Relaxed structures: AlAs0.1875Sb0.8125/Al0.0625Ga0.9375As0.3125Sb0.6875 on GaSb(001)

Each layer is strained to the substrate's lattice, and an alloy is one quasirandom cell.

A superlattice of the two layers (Al25As14Ga23Sb34), relaxed in r2SCAN:
96
Lattice="8.6394 0 0 0 8.6394 0 0 0 35.6142" pbc="T T T"
Al 0.023 4.438 0.677
Al 0.101 8.532 0.714
Al 4.202 0.009 0.832
Al 4.301 4.308 0.806
As 2.109 8.638 2.229
Sb 6.513 8.635 2.216
Sb 2.115 4.323 2.291
Sb 6.526 4.317 2.286
Al 2.037 2.047 3.722
Al 2.146 6.599 3.676
Al 6.618 2.118 3.83
Al 6.484 6.511 3.79
Sb 4.291 2.115 5.204
As 0.045 2.105 5.26
Sb 0.035 6.513 5.281
Sb 4.276 6.526 5.266
Al 0.026 4.201 6.658
Al 4.299 4.303 6.725
Al 4.207 0.022 6.847
Al 0.098 0.097 6.774
As 2.137 0.025 8.249
Sb 6.489 0.022 8.244
Sb 2.143 4.301 8.261
Sb 6.497 4.298 8.25
Al 2.156 2.051 9.71
Al 2.144 6.594 9.683
Al 6.476 2.136 9.824
Al 6.491 6.505 9.793
Sb 0.035 2.115 11.314
Sb 4.278 2.115 11.314
Sb 0.036 6.529 11.312
Sb 4.281 6.527 11.311
Al 0.02 4.32 12.789
Al 4.296 4.306 12.809
Al 0.103 0.005 12.939
Al 4.21 0.019 12.953
Sb 6.492 4.29 14.349
As 2.144 0.031 14.397
Sb 6.488 0.024 14.395
Sb 2.146 4.3 14.356
Al 2.154 6.569 15.76
Al 2.068 2.085 15.875
Al 6.479 6.47 15.878
Al 6.591 2.161 15.987
As 0.048 2.161 17.363
Sb 4.292 2.154 17.396
Sb 0.039 6.481 17.351
Sb 4.276 6.477 17.36
Ga 0.092 0.088 18.781
Ga 0.042 4.241 18.823
Ga 4.289 4.33 18.921
Ga 4.211 8.618 18.892
Sb 6.504 0.001 20.239
As 6.516 4.319 20.201
As 2.131 4.308 20.252
As 2.12 8.637 20.251
Ga 2.148 2.156 21.569
Ga 6.49 2.264 21.612
Ga 2.065 6.465 21.621
Ga 6.588 6.38 21.663
Sb 0.008 2.168 23.109
Sb 4.313 2.179 23.098
As 0.014 6.46 23.085
Sb 4.32 6.454 23.109
Al 0.011 4.432 24.533
Ga 8.638 8.531 24.519
Ga 4.325 0.011 24.62
Ga 4.31 4.302 24.659
Sb 2.128 4.318 26.122
Sb 6.512 4.321 26.135
Sb 2.13 8.636 26.118
Sb 6.514 8.635 26.121
Ga 2.162 6.461 27.624
Ga 2.05 2.178 27.68
Ga 6.6 2.155 27.701
Ga 6.479 6.483 27.651
As 0.02 2.179 29.149
Sb 4.31 2.171 29.142
Sb 0.016 6.474 29.143
Sb 4.304 6.469 29.153
Ga 0.094 0.098 30.543
Ga 0.002 4.24 30.616
Ga 4.209 8.634 30.643
Ga 4.323 4.326 30.711
As 2.12 0.008 32.005
Sb 6.504 0.01 31.998
As 2.131 4.312 31.991
As 6.513 4.316 32.039
Ga 2.146 2.173 33.317
Ga 6.485 2.239 33.424
Ga 2.067 6.462 33.37
Ga 6.595 6.412 33.462
Sb 0.032 2.166 34.891
Sb 4.28 2.162 34.881
As 0.043 6.481 34.867
Sb 4.297 6.476 34.881
